Relaxed structures from a DFT study of these cases:
- bulk wurtzite Al0.67Sc0.33N; ordered alloy with zigzag chains of the rarer cation, stress-free
- bulk fcc Pt; stress-free
- a shorted capacitor of wurtzite Al0.67Sc0.33N (0001) between Pt(111) electrodes; 10 cation planes thick, ordered alloy with zigzag chains of the rarer cation, fcc Pt strained to fit the film, abrupt single-domain model

They can include metastable forms, forms that only their symmetry keeps from distorting, and reference structures, such as a clean host or a free molecule. Many lattices were held, and may come from another functional. Learned potentials proposed many of the starting structures, and made any amorphous part.

A periodic stack of film and electrode (20 Al, 30 N, 20 Pt and 10 Sc atoms), relaxed in r2SCAN+rVV10 with its third lattice vector free:
80
Lattice="5.6364 0 0 -2.8182 4.9051 0 0.31 1.6922 36.4441" pbc="T T T"
N 2.995 1.801 1.863
N 0.177 3.151 1.864
N 2.77 4.929 1.972
Al -0.854 1.691 2.439
Al 1.965 3.262 2.438
Sc -0.795 4.929 2.371
N 4.71 1.794 4.324
N 1.892 3.156 4.324
N -0.706 4.927 4.527
Al 2.928 1.706 4.925
Al 0.111 3.242 4.925
Sc 2.845 4.927 4.868
N 3.007 1.806 6.806
N 0.188 3.141 6.806
N 2.77 4.926 7.02
Sc -0.77 4.926 7.325
Al 4.781 1.706 7.42
Al 1.962 3.241 7.42
N 4.702 1.808 9.297
N 1.883 3.141 9.297
N -0.696 4.927 9.483
Sc 2.848 4.927 9.802
Al 2.925 1.702 9.903
Al 0.107 3.247 9.904
N 2.998 1.802 11.782
N 0.179 3.145 11.782
N 2.765 4.926 11.965
Sc -0.784 4.926 12.301
Al 4.777 1.7 12.384
Al 1.958 3.247 12.384
N 4.699 1.802 14.263
N 1.881 3.146 14.263
N -0.707 4.927 14.466
Sc 2.838 4.926 14.79
Al 2.922 1.706 14.87
Al 0.104 3.242 14.87
N 3 1.809 16.749
N 0.182 3.139 16.749
N 2.759 4.926 16.953
Sc -0.779 4.926 17.254
Al 4.772 1.706 17.363
Al 1.954 3.242 17.365
N 4.695 1.808 19.244
N 1.878 3.141 19.246
N -0.698 4.926 19.402
Sc 2.853 4.928 19.734
Al 2.916 1.692 19.848
Al 0.097 3.255 19.848
N 2.984 1.792 21.732
N 0.166 3.153 21.733
N 2.745 4.93 21.884
Al 4.767 1.693 22.347
Al 1.954 3.258 22.333
Sc -0.801 4.924 22.357
Pt 4.53 2.538 24.738
Pt 3.122 5.014 24.742
Pt 1.725 2.567 24.753
Pt 0.325 5.003 24.812
Pt 0.31 1.713 27.046
Pt -1.095 4.178 27.047
Pt 3.13 1.725 27.064
Pt 1.739 4.168 27.073
Pt 0.331 3.361 29.276
Pt 3.168 3.356 29.282
Pt -1.062 5.823 29.299
Pt 1.75 5.794 29.297
Pt 4.529 2.52 31.483
Pt 1.786 2.604 31.505
Pt 3.229 4.947 31.491
Pt 0.363 5.001 31.555
Pt 0.351 1.718 33.523
Pt -0.957 4.044 33.828
Pt 1.861 4.296 33.831
Pt 3.007 1.703 33.917
N -0.661 3.566 35.845
N 2.158 4.771 35.847
N 2.513 1.716 36.024
Sc 0.36 1.716 36.187
Al 3.232 3.384 36.428
Al 0.414 4.951 36.43
